Relaxed point defects in LuO2 (C2/m)

Each is one defect in a periodic cell, named by the atoms that it adds and removes. Nearby atoms may have rearranged, and its site needn't be the most stable one. Unless it was free, the lattice is the bulk crystal's, which may come from another functional.

One interstitial O atom (Lu24O49, charge -3, atomic moments summing to 0.9 μB), loosely relaxed in r2SCAN:
73
Lattice="7.3704 0 -6.0024 -3.3811 8.9419 -0.0008 6.1539 7.1535 6.0054" pbc="T T T"
O 6.315 3.58 -5.109
Lu 5.102 1.792 -4.608
Lu 5.082 5.35 -4.625
Lu 4.996 8.884 -4.632
O 4.371 3.576 -3.303
O 7.715 5.432 -3.33
O 4.352 7.128 -3.286
O 0.978 8.908 -3.31
O 7.758 9.018 -3.267
O 4.317 10.68 -3.339
O 2.988 3.575 -2.786
O 6.367 1.766 -2.683
O 6.375 5.383 -2.695
O 2.985 7.076 -2.727
O 6.385 8.962 -2.723
O 9.515 3.579 -2.605
Lu 9.039 5.333 -1.412
Lu 5.754 7.206 -1.367
Lu 2.348 8.855 -1.372
Lu 9.086 8.955 -1.371
Lu 5.655 10.773 -1.413
Lu 9.047 12.515 -1.433
Lu 2.382 1.886 -1.267
Lu 5.553 3.577 -1.282
Lu 2.383 5.259 -1.263
O 1.156 10.541 -0.964
O 0.964 3.576 -0.924
O 11.211 5.359 -0.882
O 4.541 5.555 -0.945
O 1.049 7.136 -0.878
O 7.88 7.182 -0.863
O 4.476 8.936 -0.877
O 11.228 8.931 -0.859
O 7.831 10.719 -0.874
O 7.759 3.581 -0.83
O 3.371 3.577 -0.014
O -1.108 7.151 0.869
O 5.736 7.175 0.893
O 2.336 8.953 0.881
O 9.097 8.959 0.887
O 5.699 10.72 0.868
O 2.443 12.523 0.895
O 9.074 12.501 0.874
O 5.702 14.304 0.871
O 9.021 16.062 0.869
O 2.231 5.574 0.962
O -1.154 10.537 0.951
Lu 4.392 5.264 1.299
Lu 1.013 10.851 1.298
Lu 1.268 3.588 1.357
Lu 7.856 7.161 1.389
Lu 1.031 7.251 1.38
Lu 4.46 8.926 1.366
Lu 7.829 10.729 1.362
Lu 4.487 12.513 1.376
Lu 7.831 14.269 1.366
O 3.772 7.141 2.716
O 7.165 8.95 2.75
O 3.797 10.701 2.714
O 0.64 12.526 2.663
O 7.143 12.501 2.744
O 3.793 14.327 2.718
O 5.808 5.413 3.272
O 2.412 7.179 3.306
O 9.16 7.175 3.3
O 5.785 8.941 3.282
O 2.436 10.681 3.284
O 5.776 12.526 3.309
Lu 5.084 7.149 4.614
Lu 5.052 10.735 4.644
Lu 5.078 14.325 4.635
O 7.208 7.156 5.12
O 3.837 12.532 5.121

Lu in place of one O atom (Lu25O47, charge +1, atomic moments summing to 1.9 μB), loosely relaxed in r2SCAN:
72
Lattice="7.3704 0 -6.0024 -3.3811 8.9419 -0.0008 6.1539 7.1535 6.0054" pbc="T T T"
O 6.316 3.563 -5.062
O 2.838 8.954 -5
Lu 4.998 1.862 -4.611
Lu 5.11 5.4 -4.575
O 5.099 7.379 -3.505
O 5.075 10.515 -3.521
O 4.33 3.656 -3.297
O 7.84 5.318 -3.264
Lu 3.764 8.937 -3.019
O 2.964 3.648 -2.749
O 9.903 3.696 -2.715
O 6.485 5.224 -2.701
O 5.944 1.614 -2.461
O 2.572 7.306 -2.458
Lu 2.118 1.934 -1.486
Lu 5.711 3.504 -1.404
Lu 2.323 5.409 -1.381
Lu 9.137 5.368 -1.362
Lu 5.798 6.995 -1.402
Lu 9.077 8.955 -1.43
Lu 5.795 10.85 -1.43
Lu 1.51 8.932 -1.336
Lu 9.08 12.561 -1.315
O 4.835 8.922 -1.071
O 1 3.64 -0.856
O 7.887 3.557 -0.949
O 4.49 5.343 -0.925
O 7.902 7.153 -0.912
O 11.232 8.928 -0.858
O 7.884 10.769 -0.92
O 4.187 1.939 -0.769
O 0.807 6.978 -0.773
O -2.201 8.964 -0.789
O 7.889 14.342 -0.83
O 2.628 2.041 0.73
O -0.757 6.929 0.727
O 2.408 8.919 0.656
O 5.753 7.118 0.849
O 9.035 9.004 0.824
O 5.709 10.728 0.828
O 2.388 12.509 0.831
O 2.416 5.345 0.867
O 9.091 12.559 0.944
O 5.671 14.255 0.851
Lu 4.56 8.911 1.229
Lu 7.902 7.162 1.33
Lu -1.355 8.955 1.263
Lu 7.838 10.759 1.329
Lu 4.491 12.479 1.306
Lu 1.117 3.571 1.397
Lu 4.545 5.341 1.355
Lu 7.781 14.255 1.429
Lu 1.299 7.117 1.493
Lu 1.305 10.741 1.502
O 10.232 7.164 2.455
O 0.394 8.945 2.541
O 7.113 8.954 2.59
O 3.773 10.674 2.642
O 3.749 14.298 2.59
O 3.835 7.168 2.701
O 7.079 12.451 2.716
O 0.511 12.55 2.736
O 5.809 8.929 3.3
O 5.712 12.47 3.256
O 5.861 5.402 3.361
O 2.512 7.15 3.369
O 9.104 7.165 3.429
O 2.494 10.753 3.392
Lu 4.892 14.194 4.516
Lu 5.115 7.176 4.736
Lu 5.034 10.722 4.653
O 3.811 12.478 5.183

Lu in place of one O atom (Lu25O47, charge +3), loosely relaxed in r2SCAN:
72
Lattice="7.3704 0 -6.0024 -3.3811 8.9419 -0.0008 6.1539 7.1535 6.0054" pbc="T T T"
O 6.341 3.577 -5.095
O 3.027 8.907 -5.109
Lu 5.225 8.928 -4.83
Lu 5.079 5.332 -4.685
Lu 5.184 1.769 -4.555
O 4.389 3.56 -3.283
O 4.59 7.255 -3.316
O 1.073 8.932 -3.286
O 4.621 10.588 -3.278
O 7.687 5.391 -3.211
O 3.003 3.558 -2.774
O 6.316 5.303 -2.671
O 9.697 3.691 -2.596
O 3.284 7.123 -2.592
O 3.307 10.712 -2.558
Lu 6.679 8.969 -1.895
Lu 2.351 1.799 -1.445
Lu 2.186 5.31 -1.381
Lu 9.058 5.531 -1.356
Lu 2.393 8.893 -1.383
Lu 9.058 12.519 -1.382
Lu 5.589 3.499 -1.322
Lu 9.444 8.983 -1.299
Lu 5.307 6.702 -1.247
Lu 5.312 11.201 -1.212
O 7.677 7.382 -0.985
O 7.668 10.576 -0.99
O 1.072 3.563 -0.904
O 11.21 5.395 -0.881
O 1.124 7.172 -0.928
O 4.736 8.935 -0.947
O 1.122 10.63 -0.922
O 11.413 8.926 -0.784
O 7.653 3.912 -0.728
O 4.247 5.069 -0.74
O -1.073 7.042 0.741
O 2.318 1.878 0.758
O 2.44 8.913 0.81
O 9.05 12.479 0.828
O 2.231 5.374 0.924
O 9.07 5.489 0.869
O 5.607 7.013 0.889
O 9.167 8.963 0.853
O 5.61 10.861 0.897
O 2.24 12.47 0.972
Lu 1.054 7.177 1.324
Lu 1.066 10.646 1.329
Lu 7.862 14.331 1.346
Lu 1.094 3.587 1.375
Lu 7.817 7.194 1.373
Lu 4.516 8.928 1.389
Lu 7.818 10.738 1.354
Lu 4.339 5.275 1.513
Lu 4.361 12.613 1.504
O 0.028 8.919 2.255
O 7.115 8.965 2.632
O 7.161 12.543 2.652
O 3.732 14.384 2.733
O 3.735 7.191 2.773
O 3.728 10.694 2.753
O 0.28 12.447 2.802
O 9.221 7.159 3.23
O 5.77 5.351 3.33
O 2.363 7.267 3.324
O 5.792 8.938 3.281
O 2.359 10.687 3.322
O 5.828 12.524 3.291
Lu 5.167 7.124 4.647
Lu 5.134 10.748 4.637
Lu 5.127 14.29 4.569
O 7.303 7.154 5.032
O 3.829 12.475 5.057

Lu in place of one O atom (Lu25O47, charge +5), loosely relaxed in r2SCAN:
72
Lattice="7.3704 0 -6.0024 -3.3811 8.9419 -0.0008 6.1539 7.1535 6.0054" pbc="T T T"
O 6.3 3.553 -5.111
O 3.322 8.941 -5.058
Lu 5.058 5.291 -4.648
O 1.225 8.934 -3.458
O 4.385 3.565 -3.263
O 7.36 8.923 -3.256
O 7.785 5.353 -3.228
O 4.338 6.877 -3.092
Lu 3.791 8.936 -3.107
O 4.33 10.995 -3.085
O 3.008 3.638 -2.767
O 9.827 3.685 -2.709
O 6.417 5.315 -2.721
O 6.004 8.949 -2.594
O 6.337 1.845 -2.497
O 2.947 7.079 -2.54
Lu 2.265 1.958 -1.468
Lu 5.858 6.952 -1.352
Lu 5.839 10.976 -1.376
Lu 9.107 12.54 -1.368
Lu 5.692 3.63 -1.292
Lu 2.318 5.308 -1.312
Lu 9.138 5.415 -1.332
Lu 9.086 8.943 -1.332
Lu 1.629 8.951 -1.21
O 1.044 3.611 -0.857
O 7.875 10.759 -0.891
O 4.339 1.926 -0.802
O 7.871 3.662 -0.843
O 4.479 5.364 -0.81
O 0.971 7.02 -0.84
O 7.891 7.15 -0.838
O 11.245 8.856 -0.832
O 7.906 14.371 -0.814
O 5.582 10.584 0.736
O -1.014 6.987 0.831
O 5.63 7.308 0.782
O 2.292 8.941 0.836
O 2.352 1.926 0.873
O 2.342 5.37 0.913
Lu -1.729 8.922 0.949
O 9.068 8.967 0.888
O 9.072 12.484 0.875
O 2.324 12.55 0.926
O 5.707 14.305 0.919
Lu 11.158 9.036 1.338
Lu 7.807 10.716 1.344
Lu 7.789 14.174 1.346
Lu 1.069 3.636 1.377
Lu 4.482 5.417 1.409
Lu 1.115 7.048 1.429
Lu 7.852 7.174 1.379
Lu 1.107 10.859 1.446
Lu 4.45 12.493 1.351
Lu 4.418 8.943 1.592
O 3.772 14.332 2.62
O 7.139 8.947 2.668
O 7.13 12.456 2.693
O 0.427 12.598 2.739
O 3.763 7.151 2.798
O 3.723 10.732 2.751
O 5.765 12.386 3.225
O 5.847 5.408 3.308
O 2.388 7.211 3.315
O 9.447 7.164 3.287
O 2.372 10.679 3.333
O 5.832 8.917 3.351
Lu 5.049 14.107 4.501
Lu 5.181 7.137 4.649
Lu 5.077 10.689 4.66
O 4.088 16.079 4.925
O 3.838 12.446 5.115

Lu in place of one O atom (Lu25O47, charge -1), loosely relaxed in r2SCAN:
72
Lattice="7.3704 0 -6.0024 -3.3811 8.9419 -0.0008 6.1539 7.1535 6.0054" pbc="T T T"
O 6.314 3.579 -5.081
O 2.869 8.96 -5.05
Lu 5.006 1.881 -4.622
Lu 5.119 5.469 -4.563
O 5.133 7.409 -3.374
O 5.112 10.481 -3.39
O 4.331 3.683 -3.313
O 7.826 5.31 -3.256
Lu 3.75 8.939 -3.055
O 2.971 3.655 -2.748
O 9.885 3.7 -2.684
O 6.475 5.217 -2.677
O 5.975 1.675 -2.609
O 2.605 7.248 -2.606
Lu 9.063 8.952 -1.476
Lu 2.243 1.94 -1.407
Lu 5.701 3.466 -1.42
Lu 2.312 5.44 -1.395
Lu 9.124 5.38 -1.366
Lu 5.769 7.006 -1.373
Lu 5.766 10.831 -1.394
Lu 1.626 8.93 -1.339
Lu 9.088 12.552 -1.34
O 4.721 8.92 -1.004
O 1.013 3.645 -0.877
O 4.481 5.343 -0.904
O 11.262 5.406 -0.856
O 7.89 7.162 -0.897
O 11.223 8.926 -0.889
O 7.873 10.759 -0.921
O 4.497 12.497 -0.919
O 4.325 1.893 -0.782
O 0.943 7.019 -0.79
O -2.182 8.964 -0.824
O 2.517 2.036 0.722
O -0.87 6.938 0.712
O 2.4 8.916 0.706
O 9.035 9.002 0.812
O 2.394 5.325 0.889
O 5.756 7.124 0.89
O 5.707 10.721 0.868
O 2.376 12.525 0.858
O 9.089 12.553 0.909
O 5.661 14.256 0.851
Lu 4.522 8.911 1.264
Lu -1.388 8.954 1.288
Lu 7.844 10.744 1.337
Lu 4.47 12.485 1.336
Lu 1.122 3.507 1.417
Lu 4.516 5.347 1.359
Lu 1.189 7.089 1.415
Lu 7.911 7.17 1.363
Lu 1.194 10.756 1.42
Lu 7.791 14.251 1.408
O 10.249 7.165 2.424
O 0.383 8.94 2.524
O 3.828 7.161 2.718
O 7.143 8.954 2.652
O 3.779 10.681 2.67
O 7.079 12.44 2.69
O 0.482 12.554 2.737
O 3.774 14.303 2.653
O 5.839 5.4 3.334
O 2.473 7.142 3.313
O 5.804 8.93 3.288
O 2.455 10.755 3.327
O 5.725 12.465 3.26
O 9.162 7.165 3.446
Lu 5.015 14.194 4.593
Lu 5.151 7.175 4.714
Lu 5.057 10.721 4.659
O 3.812 12.472 5.144

Lu in place of one O atom (Lu25O47, charge -3), loosely relaxed in r2SCAN:
72
Lattice="7.3704 0 -6.0024 -3.3811 8.9419 -0.0008 6.1539 7.1535 6.0054" pbc="T T T"
O 6.363 3.62 -5.076
O 3.251 8.916 -4.937
Lu 5.681 8.968 -4.746
Lu 5.079 1.833 -4.62
Lu 5.132 5.466 -4.526
O 4.338 3.669 -3.299
O 7.838 5.348 -3.259
O 5.051 10.544 -3.298
O 5.125 7.338 -3.244
O 2.97 3.672 -2.739
O 9.916 3.724 -2.683
O 6.501 5.179 -2.654
Lu 3.834 8.905 -2.726
O 5.916 1.613 -2.601
O 2.543 7.28 -2.594
Lu 1.264 8.927 -1.729
Lu 9.078 8.965 -1.461
Lu 2.15 1.903 -1.411
Lu 5.669 3.412 -1.416
Lu 9.143 5.382 -1.357
Lu 2.301 5.478 -1.381
Lu 5.83 10.887 -1.374
Lu 9.108 12.548 -1.357
Lu 5.903 6.942 -1.289
O 7.854 3.549 -0.934
O 1.017 3.699 -0.867
O 4.497 5.325 -0.889
O 11.289 5.412 -0.863
O 5.004 8.909 -0.926
O 11.254 8.929 -0.878
O 7.907 10.791 -0.926
O 0.994 0.065 -0.754
O 4.236 1.887 -0.826
O 0.858 7.01 -0.818
O 8.002 7.161 -0.844
O 2.432 8.915 0.599
O 2.432 1.981 0.726
O -0.97 7.019 0.712
O 9.064 9.113 0.781
O 2.338 12.46 0.843
O 5.691 14.137 0.821
O 2.387 5.378 0.894
O 5.786 7.075 0.93
O 5.722 10.751 0.876
O 9.142 12.546 0.894
Lu 4.559 8.884 1.26
Lu 1.139 10.648 1.347
Lu 7.864 10.789 1.346
Lu 4.448 12.461 1.325
Lu 1.139 3.538 1.433
Lu 4.528 5.339 1.359
Lu 1.14 7.195 1.354
Lu 7.865 14.306 1.396
Lu 8.208 7.165 1.526
O 10.368 7.171 1.905
O 0.318 8.939 2.507
O 7.136 9.006 2.6
O 3.756 14.237 2.612
O 3.838 7.162 2.704
O 3.791 10.655 2.679
O 0.496 12.52 2.706
O 7.087 12.459 2.716
O 5.715 12.478 3.249
O 5.848 5.387 3.342
O 2.472 7.166 3.283
O 5.818 8.956 3.282
O 2.439 10.734 3.276
O 8.858 7.157 3.668
Lu 4.923 14.234 4.59
Lu 5.129 7.18 4.731
Lu 5.08 10.745 4.656
O 3.803 12.428 5.146

Lu in place of one O atom (Lu25O47, charge +2, atomic moments summing to 0.9 μB), loosely relaxed in r2SCAN:
72
Lattice="7.3704 0 -6.0024 -3.3811 8.9419 -0.0008 6.1539 7.1535 6.0054" pbc="T T T"
O 6.316 3.56 -5.056
O 2.83 8.958 -4.982
Lu 4.991 1.861 -4.618
Lu 5.103 5.383 -4.578
O 5.07 10.524 -3.571
O 5.083 7.391 -3.538
O 4.332 3.642 -3.287
O 7.843 5.318 -3.268
Lu 3.773 8.946 -3.02
O 2.965 3.642 -2.746
O 9.904 3.685 -2.73
O 6.488 5.236 -2.711
O 5.93 1.593 -2.39
O 2.572 7.332 -2.419
Lu 2.065 1.927 -1.527
Lu 5.716 3.53 -1.394
Lu 2.328 5.397 -1.375
Lu 9.141 5.363 -1.362
Lu 5.806 7.004 -1.408
Lu 9.074 8.953 -1.413
Lu 5.805 10.854 -1.432
Lu 1.478 8.913 -1.317
Lu 9.076 12.562 -1.304
O 4.852 8.93 -1.095
O 7.886 3.558 -0.961
O 0.997 3.641 -0.854
O 4.497 5.348 -0.93
O 7.905 7.146 -0.92
O 7.886 10.772 -0.917
O 4.133 1.949 -0.752
O 0.766 6.957 -0.754
O 11.232 8.931 -0.849
O -2.207 8.962 -0.782
O 7.889 14.339 -0.824
O 2.69 2.037 0.699
O -0.729 6.926 0.725
O 2.412 8.917 0.652
O 5.749 7.115 0.832
O 9.035 9.003 0.83
O 5.709 10.734 0.816
O 2.389 12.507 0.822
O 5.674 14.256 0.849
O 2.421 5.344 0.864
O 9.092 12.562 0.956
Lu 4.574 8.909 1.221
Lu 7.898 7.157 1.312
Lu -1.34 8.952 1.252
Lu 7.839 10.767 1.325
Lu 4.496 12.482 1.298
Lu 1.117 3.59 1.383
Lu 4.55 5.338 1.359
Lu 7.777 14.255 1.423
Lu 1.33 7.12 1.516
Lu 1.356 10.732 1.54
O 10.239 7.166 2.469
O 0.396 8.947 2.547
O 7.097 8.951 2.557
O 3.765 10.672 2.629
O 3.737 14.299 2.568
O 3.834 7.171 2.692
O 0.516 12.545 2.738
O 7.082 12.463 2.728
O 5.816 8.929 3.309
O 5.71 12.471 3.252
O 5.868 5.402 3.371
O 2.525 7.153 3.389
O 9.097 7.161 3.425
O 2.512 10.752 3.424
Lu 4.852 14.188 4.491
Lu 5.102 7.176 4.742
Lu 5.027 10.726 4.652
O 3.809 12.476 5.195

Lu in place of one O atom (Lu25O47, charge -2, atomic moments summing to 0.9 μB), loosely relaxed in r2SCAN:
72
Lattice="7.3704 0 -6.0024 -3.3811 8.9419 -0.0008 6.1539 7.1535 6.0054" pbc="T T T"
O 6.345 3.592 -5.066
O 3.124 8.947 -5.012
Lu 5.811 8.956 -4.728
Lu 5.056 1.838 -4.613
Lu 5.122 5.459 -4.533
O 4.335 3.666 -3.303
O 7.84 5.34 -3.266
O 5.125 7.357 -3.296
O 5.076 10.524 -3.334
Lu 3.806 8.917 -2.834
O 2.969 3.674 -2.745
O 9.914 3.716 -2.681
O 6.499 5.197 -2.665
O 5.941 1.631 -2.579
O 2.56 7.278 -2.584
Lu 1.359 8.936 -1.568
Lu 9.078 8.962 -1.466
Lu 2.178 1.96 -1.405
Lu 5.692 3.442 -1.416
Lu 9.138 5.385 -1.365
Lu 2.316 5.468 -1.385
Lu 5.815 10.865 -1.381
Lu 5.868 6.969 -1.322
Lu 9.092 12.551 -1.346
O 4.916 8.908 -0.961
O 1.005 3.696 -0.861
O 4.503 5.343 -0.894
O 11.277 5.427 -0.858
O 7.97 7.166 -0.863
O 11.237 8.91 -0.877
O 7.9 10.776 -0.926
O 4.494 12.496 -0.933
O 4.253 1.927 -0.818
O 0.876 6.989 -0.817
O -2.293 8.972 -0.781
O 2.394 8.92 0.581
O 2.459 1.994 0.723
O -0.935 6.978 0.71
O 9.059 9.065 0.795
O 2.363 12.487 0.845
O 5.68 14.191 0.832
O 2.403 5.359 0.889
O 5.804 7.101 0.925
O 5.716 10.736 0.87
O 9.116 12.56 0.908
Lu 4.536 8.896 1.242
Lu 7.857 10.774 1.337
Lu 4.463 12.47 1.324
Lu 1.135 3.528 1.435
Lu 4.536 5.344 1.357
Lu 1.163 7.147 1.362
Lu 1.164 10.698 1.363
Lu 7.827 14.295 1.407
Lu 8.075 7.167 1.459
O 10.332 7.17 2.149
O 0.342 8.936 2.487
O 7.139 9 2.622
O 3.762 14.251 2.628
O 3.835 7.17 2.694
O 3.784 10.655 2.666
O 0.497 12.534 2.711
O 7.082 12.454 2.707
O 5.847 5.389 3.345
O 2.472 7.163 3.277
O 5.813 8.946 3.283
O 2.442 10.739 3.287
O 5.715 12.454 3.251
O 8.895 7.164 3.65
Lu 4.953 14.171 4.592
Lu 5.146 7.178 4.714
Lu 5.063 10.717 4.665
O 3.797 12.42 5.155

O in place of one Lu atom (Lu23O49, charge +1, atomic moments summing to 1.8 μB), loosely relaxed in r2SCAN:
72
Lattice="7.3704 0 -6.0024 -3.3811 8.9419 -0.0008 6.1539 7.1535 6.0054" pbc="T T T"
O 6.299 3.571 -5.125
O 3.127 9.054 -4.977
Lu 5.098 5.387 -4.691
Lu 5 1.88 -4.606
O 4.326 9.166 -4.291
O 4.321 10.515 -3.496
O 1.066 8.93 -3.356
O 4.382 3.608 -3.293
O 7.758 5.352 -3.252
O 7.638 8.941 -3.335
O 4.355 6.981 -3.162
O 6.472 1.708 -2.794
O 3.048 7.143 -2.77
O 3.022 3.569 -2.716
O 9.74 3.572 -2.687
O 6.396 5.39 -2.703
O 6.486 8.931 -2.638
Lu 5.68 3.611 -1.37
Lu 2.283 5.329 -1.374
Lu 9.083 5.382 -1.361
Lu 9.062 12.538 -1.361
Lu 2.325 1.765 -1.334
Lu 5.714 7.132 -1.307
Lu 2.31 8.928 -1.349
Lu 9.116 8.933 -1.315
Lu 5.687 10.744 -1.329
O 1.04 3.593 -0.93
O 7.826 3.565 -0.902
O 4.446 5.376 -0.877
O 1.127 7.151 -0.928
O 4.48 8.934 -0.891
O 1.172 10.726 -0.95
O 7.823 10.711 -0.875
O 11.26 5.468 -0.804
O 7.854 7.17 -0.847
O 11.245 8.883 -0.811
O 2.467 2.041 0.801
O -0.953 6.957 0.812
O 5.687 3.607 0.866
O 2.306 5.357 0.863
O 5.688 7.149 0.908
O 2.289 8.935 0.88
O 9.061 8.96 0.894
O 5.676 10.734 0.87
O 9.051 12.526 0.881
O 5.673 14.284 0.878
Lu 1.11 3.586 1.3
Lu 1.077 7.114 1.339
Lu 1.099 10.777 1.334
Lu 4.439 5.36 1.376
Lu 7.833 7.151 1.427
Lu 4.439 8.938 1.371
Lu 7.824 10.732 1.384
Lu 4.436 12.514 1.378
Lu 7.782 14.256 1.385
O 3.742 7.165 2.72
O 7.129 8.979 2.692
O 3.714 10.707 2.711
O 7.125 12.514 2.698
O 3.745 14.275 2.695
O 0.363 12.543 2.764
O 5.767 5.349 3.265
O 9.248 7.148 3.261
O 2.384 7.179 3.298
O 5.766 8.976 3.251
O 2.366 10.7 3.317
O 5.768 12.521 3.282
Lu 5.191 7.176 4.561
Lu 5.062 10.734 4.624
Lu 5.071 14.331 4.668
O 7.264 7.164 4.879
O 3.81 12.5 5.079

O in place of one Lu atom (Lu23O49, charge -1, atomic moments summing to 1.8 μB), loosely relaxed in r2SCAN:
72
Lattice="7.3704 0 -6.0024 -3.3811 8.9419 -0.0008 6.1539 7.1535 6.0054" pbc="T T T"
O 6.269 3.59 -5.129
O 3.103 8.955 -4.997
Lu 5.093 5.428 -4.657
Lu 5.013 1.89 -4.592
O 4.356 8.952 -4.59
O 1.047 8.951 -3.365
O 4.35 3.613 -3.29
O 7.787 8.933 -3.275
O 4.347 10.822 -3.251
O 7.778 5.358 -3.242
O 4.347 7.081 -3.24
O 6.39 1.817 -2.738
O 2.992 3.576 -2.706
O 9.789 3.595 -2.69
O 6.398 5.364 -2.709
O 3.009 7.129 -2.725
O 6.511 8.93 -2.543
Lu 5.684 3.587 -1.368
Lu 2.291 5.359 -1.358
Lu 5.716 7.166 -1.397
Lu 2.319 8.944 -1.378
Lu 9.051 8.923 -1.377
Lu 5.71 10.702 -1.409
Lu 9.068 12.537 -1.357
Lu 2.292 1.781 -1.316
Lu 9.088 5.356 -1.349
O 1.016 3.601 -0.914
O 7.833 3.574 -0.875
O 4.445 5.365 -0.886
O 1.108 7.171 -0.926
O 4.454 8.936 -0.889
O 1.108 10.715 -0.917
O 7.861 10.753 -0.869
O 11.264 5.447 -0.786
O 7.871 7.113 -0.839
O 11.239 8.865 -0.806
O 2.433 2.034 0.815
O -0.941 6.953 0.801
O 5.682 3.573 0.868
O 2.31 5.368 0.87
O 5.698 7.153 0.875
O 2.318 8.942 0.863
O 9.059 8.952 0.888
O 5.691 10.724 0.859
O 9.06 12.519 0.894
O 5.7 14.264 0.902
Lu 1.078 3.566 1.35
Lu 4.448 5.356 1.344
Lu 4.446 8.938 1.341
Lu 7.836 7.138 1.401
Lu 1.064 7.155 1.364
Lu 1.057 10.724 1.372
Lu 7.828 10.726 1.368
Lu 4.435 12.493 1.362
Lu 7.8 14.223 1.432
O 3.771 7.145 2.694
O 7.126 8.968 2.686
O 3.752 10.709 2.708
O 7.117 12.49 2.717
O 3.753 14.27 2.68
O 0.406 12.552 2.753
O 5.77 5.345 3.244
O 9.223 7.162 3.249
O 5.76 8.976 3.247
O 2.421 7.133 3.302
O 2.407 10.725 3.323
O 5.755 12.517 3.289
Lu 5.149 7.159 4.524
Lu 5.048 10.733 4.636
Lu 5.07 14.333 4.675
O 7.229 7.162 4.873
O 3.808 12.513 5.091

O in place of one Lu atom (Lu23O49, charge -3), loosely relaxed in r2SCAN:
72
Lattice="7.3704 0 -6.0024 -3.3811 8.9419 -0.0008 6.1539 7.1535 6.0054" pbc="T T T"
O 6.188 3.498 -5.116
Lu 5.026 1.76 -4.634
Lu 5.001 5.358 -4.624
O 4.309 3.608 -3.266
O 0.964 8.961 -3.272
O 7.765 8.955 -3.306
O 7.72 1.986 -3.228
O 7.799 5.401 -3.154
O 4.351 7.006 -3.231
O 6.353 1.879 -2.694
O 2.951 3.624 -2.672
O 9.768 3.625 -2.715
O 6.388 5.383 -2.724
O 2.993 7.135 -2.681
O 6.496 8.947 -2.559
Lu 5.658 3.604 -1.364
Lu 5.675 7.183 -1.414
Lu 2.342 9.004 -1.402
Lu 9.007 8.962 -1.373
Lu 5.667 10.738 -1.439
Lu 9.003 12.547 -1.363
Lu 2.247 1.81 -1.281
Lu 2.258 5.419 -1.334
Lu 9.081 5.378 -1.307
O 4.457 1.799 -0.89
O 0.977 3.649 -0.892
O 4.433 5.384 -0.856
O 11.205 5.37 -0.873
O 1.122 7.304 -0.916
O 4.471 8.965 -0.865
O 11.142 8.993 -0.917
O 7.81 10.765 -0.862
O 7.814 3.615 -0.842
O 7.834 7.134 -0.831
O -0.396 5.862 0.436
O 2.39 2.099 0.836
O 12.257 7.184 0.831
O 5.677 3.595 0.882
O 2.345 5.413 0.897
O -1.043 7.157 0.891
O 5.679 7.183 0.886
O 2.342 8.986 0.88
O 9.006 8.966 0.892
O 5.665 10.762 0.873
O 9.008 12.52 0.896
O 5.688 14.327 0.929
Lu 0.993 3.63 1.37
Lu 4.456 5.386 1.375
Lu 1.14 7.181 1.387
Lu 7.817 7.176 1.416
Lu 4.462 8.974 1.385
Lu 1.024 10.761 1.358
Lu 7.799 10.758 1.391
Lu 4.436 12.536 1.378
Lu 7.866 14.358 1.397
O 3.764 7.179 2.735
O 7.087 9.001 2.715
O 3.724 10.764 2.715
O 7.095 12.537 2.741
O 0.385 12.566 2.734
O 3.726 14.304 2.699
O 5.75 5.389 3.284
O 2.404 7.161 3.318
O 9.137 7.188 3.319
O 5.734 9.012 3.318
O 2.359 10.76 3.282
O 5.725 12.55 3.295
Lu 5.061 14.349 4.644
Lu 5.11 7.19 4.71
Lu 4.996 10.8 4.675
O 7.229 7.169 4.946
O 3.703 12.566 5.088

O in place of one Lu atom (Lu23O49, charge -5), loosely relaxed in r2SCAN:
72
Lattice="7.3704 0 -6.0024 -3.3811 8.9419 -0.0008 6.1539 7.1535 6.0054" pbc="T T T"
O 6.187 3.563 -5.116
Lu 5.045 1.767 -4.597
Lu 4.964 5.345 -4.618
O 4.304 3.574 -3.255
O 4.323 7.021 -3.263
O 0.95 8.948 -3.262
O 7.777 5.419 -3.189
O 7.753 8.939 -3.211
O 4.338 10.914 -3.248
O 6.361 1.844 -2.675
O 2.934 3.489 -2.695
O 9.762 3.613 -2.686
O 6.384 5.376 -2.702
O 2.972 7.081 -2.661
O 6.44 8.936 -2.554
Lu 5.73 3.63 -1.355
Lu 5.618 7.181 -1.429
Lu 9.01 8.938 -1.356
Lu 5.635 10.709 -1.434
Lu 9.017 12.509 -1.368
Lu 2.304 5.262 -1.345
Lu 9.07 5.376 -1.328
Lu 2.133 8.939 -1.285
Lu 2.31 1.636 -1.155
Lu -1.049 7.301 -1.174
O 4.549 1.972 -0.953
O 1.171 6.972 -0.984
O 0.95 3.588 -0.885
O 4.416 8.947 -0.87
O 11.136 9 -0.889
O 7.8 10.728 -0.853
O 7.803 14.263 -0.865
O 4.446 5.354 -0.847
O 7.801 7.125 -0.832
O 4.479 12.549 -0.818
O 0.084 8.944 -0.053
O 12.195 7.161 0.828
O 2.402 2.265 0.877
O 2.295 5.41 0.906
O -0.946 6.673 0.855
O 5.652 7.128 0.879
O 2.441 8.943 0.945
O 9.017 8.927 0.897
O 5.659 10.739 0.876
O 2.32 12.527 0.908
O 8.969 12.49 0.891
O 5.678 14.325 0.922
Lu 0.996 7.262 1.291
Lu 0.977 10.632 1.289
Lu 0.975 3.666 1.381
Lu 4.408 5.329 1.382
Lu 7.778 7.14 1.414
Lu 4.485 8.936 1.383
Lu 7.785 10.712 1.4
Lu 4.434 12.524 1.419
Lu 7.846 14.328 1.428
O 3.749 7.136 2.743
O 7.069 8.955 2.725
O 3.725 10.736 2.728
O 7.069 12.475 2.726
O 3.721 14.29 2.739
O 0.383 12.525 2.768
O 9.095 7.161 3.245
O 5.725 5.348 3.273
O 2.381 7.155 3.307
O 5.71 8.984 3.309
O 2.347 10.723 3.265
O 5.714 12.553 3.325
Lu 5.034 7.164 4.694
Lu 5.008 10.777 4.661
O 7.08 7.147 4.932
O 3.728 12.516 5.109
